Relaxed crystal structures

Lu5Se4 (R-3m), relaxed in r2SCAN:
{"group": "R-3m", "cell": {"a": 3.832, "c": 49.606}, "sites": [["Lu", "3a", 0, 0, 0], ["Lu", "6c", 0, 0, 0.1931], ["Lu", "6c", 0, 0, 0.4028], ["Se", "6c", 0, 0, 0.1031], ["Se", "6c", 0, 0, 0.2987]]}

In2Sn7 (R-3m), relaxed in r2SCAN:
{"group": "R-3m", "cell": {"a": 5.573, "c": 27.324}, "sites": [["Sn", "3a", 0, 0, 0], ["Sn", "6c", 0, 0, 0.1119], ["In", "6c", 0, 0, 0.222], ["Sn", "6c", 0, 0, 0.3328], ["Sn", "6c", 0, 0, 0.4435]]}

In2Bi (R-3m), relaxed in r2SCAN:
{"group": "R-3m", "cell": {"a": 5.695, "c": 27.852}, "sites": [["Bi", "3a", 0, 0, 0], ["In", "6c", 0, 0, 0.1125], ["Bi", "6c", 0, 0, 0.2256], ["In", "6c", 0, 0, 0.3387], ["In", "6c", 0, 0, 0.4467]]}

AuHg8 (R-3m), relaxed in r2SCAN:
{"group": "R-3m", "cell": {"a": 5.39, "c": 26.963}, "sites": [["Au", "3a", 0, 0, 0], ["Hg", "6c", 0, 0, 0.1021], ["Hg", "6c", 0, 0, 0.2129], ["Hg", "6c", 0, 0, 0.3263], ["Hg", "6c", 0, 0, 0.4411]]}

Hg4Bi5 (R-3m), relaxed in r2SCAN:
{"group": "R-3m", "cell": {"a": 5.738, "c": 27.656}, "sites": [["Bi", "3a", 0, 0, 0], ["Hg", "6c", 0, 0, 0.1094], ["Bi", "6c", 0, 0, 0.2206], ["Hg", "6c", 0, 0, 0.3302], ["Bi", "6c", 0, 0, 0.4419]]}

In4Ga2Bi3 (R-3m), relaxed in r2SCAN:
{"group": "R-3m", "cell": {"a": 5.553, "c": 27.302}, "sites": [["Bi", "3a", 0, 0, 0], ["In", "6c", 0, 0, 0.1149], ["Bi", "6c", 0, 0, 0.2285], ["In", "6c", 0, 0, 0.3484], ["Ga", "6c", 0, 0, 0.4522]]}

Cd4Bi5 (R-3m), relaxed in r2SCAN:
{"group": "R-3m", "cell": {"a": 5.692, "c": 27.751}, "sites": [["Bi", "3a", 0, 0, 0], ["Cd", "6c", 0, 0, 0.1094], ["Bi", "6c", 0, 0, 0.2199], ["Cd", "6c", 0, 0, 0.3298], ["Bi", "6c", 0, 0, 0.4413]]}

Hg2In4Bi3 (R-3m), relaxed in r2SCAN:
{"group": "R-3m", "cell": {"a": 5.681, "c": 27.507}, "sites": [["Bi", "3a", 0, 0, 0], ["Hg", "6c", 0, 0, 0.1114], ["Bi", "6c", 0, 0, 0.2235], ["In", "6c", 0, 0, 0.3356], ["In", "6c", 0, 0, 0.4453]]}

HgIn6Bi2 (R-3m), relaxed in r2SCAN:
{"group": "R-3m", "cell": {"a": 5.651, "c": 27.517}, "sites": [["Hg", "3a", 0, 0, 0], ["Bi", "6c", 0, 0, 0.1156], ["In", "6c", 0, 0, 0.2275], ["In", "6c", 0, 0, 0.3354], ["In", "6c", 0, 0, 0.4449]]}

Cd2In4Bi3 (R-3m), relaxed in r2SCAN:
{"group": "R-3m", "cell": {"a": 5.66, "c": 27.553}, "sites": [["Bi", "3a", 0, 0, 0], ["Cd", "6c", 0, 0, 0.1107], ["Bi", "6c", 0, 0, 0.2225], ["In", "6c", 0, 0, 0.3349], ["In", "6c", 0, 0, 0.4458]]}

HgIn6Bi2 (R-3m), relaxed in PBE:
{"group": "R-3m", "cell": {"a": 5.731, "c": 27.852}, "sites": [["Hg", "3a", 0, 0, 0], ["Bi", "6c", 0, 0, 0.1138], ["In", "6c", 0, 0, 0.2262], ["In", "6c", 0, 0, 0.335], ["In", "6c", 0, 0, 0.4449]]}
